Relaxed structures: FrRb2TaTe4

Films of FrRb2TaTe4 were cut with (001) or (100) faces. Each has the bulk's composition, and bare surfaces. Indices refer to the conventional cell of the ordered crystal (I-42m). The in-plane lattice was held at the bulk's, and all atoms relaxed.

The (001) surface of FrRb2TaTe4 (I-42m), 9.2 Å film, relaxed in HSE06:
16
Lattice="8.9203 0 0 0 8.9203 0 0 0 20.6351" pbc="T T F"
Te 1.51 1.51 6.658
Te 7.411 7.411 6.658
Fr 4.46 4.46 7.817
Ta 0 0 8.139
Rb 4.46 0 8.212
Rb 0 4.46 8.212
Te 7.394 1.526 9.661
Te 1.526 7.394 9.661
Te 2.934 2.934 10.974
Te 5.986 5.986 10.974
Rb 4.46 0 12.423
Rb 0 4.46 12.423
Ta 4.46 4.46 12.496
Fr 0 0 12.818
Te 5.97 2.95 13.977
Te 2.95 5.97 13.977

The (001) surface of FrRb2TaTe4 (I-42m), 9.2 Å film, relaxed in PBEsol:
16
Lattice="8.7074 0 0 0 8.7074 0 0 0 20.6351" pbc="T T F"
Te 1.499 1.499 6.774
Te 7.209 7.209 6.774
Fr 4.354 4.354 7.753
Ta 0 0 8.27
Rb 4.354 0 8.32
Rb 0 4.354 8.32
Te 7.19 1.517 9.8
Te 1.517 7.19 9.8
Te 2.837 2.837 10.835
Te 5.871 5.871 10.835
Rb 4.354 0 12.315
Rb 0 4.354 12.315
Ta 4.354 4.354 12.365
Fr 0 0 12.882
Te 5.853 2.855 13.861
Te 2.855 5.853 13.861

The (001) surface of FrRb2TaTe4 (I-42m), 9.2 Å film, relaxed in r2SCAN:
16
Lattice="8.8755 0 0 0 8.8755 0 0 0 20.6351" pbc="T T F"
Te 1.51 1.51 6.697
Te 7.366 7.366 6.697
Fr 4.438 4.438 7.728
Ta 0 0 8.19
Rb 4.438 0 8.268
Rb 0 4.438 8.268
Te 7.35 1.525 9.723
Te 1.525 7.35 9.723
Te 2.912 2.912 10.912
Te 5.963 5.963 10.912
Rb 4.438 0 12.367
Rb 0 4.438 12.367
Ta 4.438 4.438 12.445
Fr 0 0 12.908
Te 5.948 2.928 13.938
Te 2.928 5.948 13.938

The (100) surface of FrRb2TaTe4 (I-42m), 8.7 Å film, relaxed in HSE06:
16
Lattice="8.9203 0 0 0 9.4567 0 0 0 20.3711" pbc="T T F"
Te 5.732 1.724 6.194
Te 3.188 7.733 6.194
Rb 0 0 6.823
Ta 4.46 0 7.643
Rb 0 4.728 8.463
Fr 4.46 4.728 8.46
Te 2.67 1.309 9.102
Te 6.25 8.148 9.102
Te 7.13 3.42 11.269
Te 1.79 6.037 11.269
Fr 0 0 11.911
Rb 4.46 0 11.908
Ta 0 4.728 12.728
Rb 4.46 4.728 13.548
Te 1.272 3.004 14.177
Te 7.648 6.452 14.177

The (100) surface of FrRb2TaTe4 (I-42m), 8.7 Å film, relaxed in PBEsol:
16
Lattice="8.7074 0 0 0 9.2279 0 0 0 20.3711" pbc="T T F"
Te 5.62 1.72 6.304
Te 3.087 7.507 6.304
Rb 0 0 6.952
Ta 4.354 0 7.759
Rb 0 4.614 8.392
Fr 4.354 4.614 8.511
Te 2.576 1.315 9.21
Te 6.132 7.913 9.21
Te 6.929 3.299 11.162
Te 1.778 5.929 11.162
Fr 0 0 11.861
Rb 4.354 0 11.979
Ta 0 4.614 12.612
Rb 4.354 4.614 13.419
Te 1.266 2.893 14.068
Te 7.441 6.334 14.068

The (100) surface of FrRb2TaTe4 (I-42m), 8.7 Å film, relaxed in r2SCAN:
16
Lattice="8.8755 0 0 0 9.4229 0 0 0 20.3711" pbc="T T F"
Te 5.717 1.725 6.236
Te 3.158 7.698 6.236
Rb 0 0 6.879
Ta 4.438 0 7.694
Rb 0 4.711 8.385
Fr 4.438 4.711 8.475
Te 2.65 1.315 9.158
Te 6.225 8.108 9.158
Te 7.088 3.397 11.214
Te 1.787 6.026 11.214
Fr 0 0 11.896
Rb 4.438 0 11.987
Ta 0 4.711 12.677
Rb 4.438 4.711 13.492
Te 1.28 2.987 14.135
Te 7.596 6.436 14.135
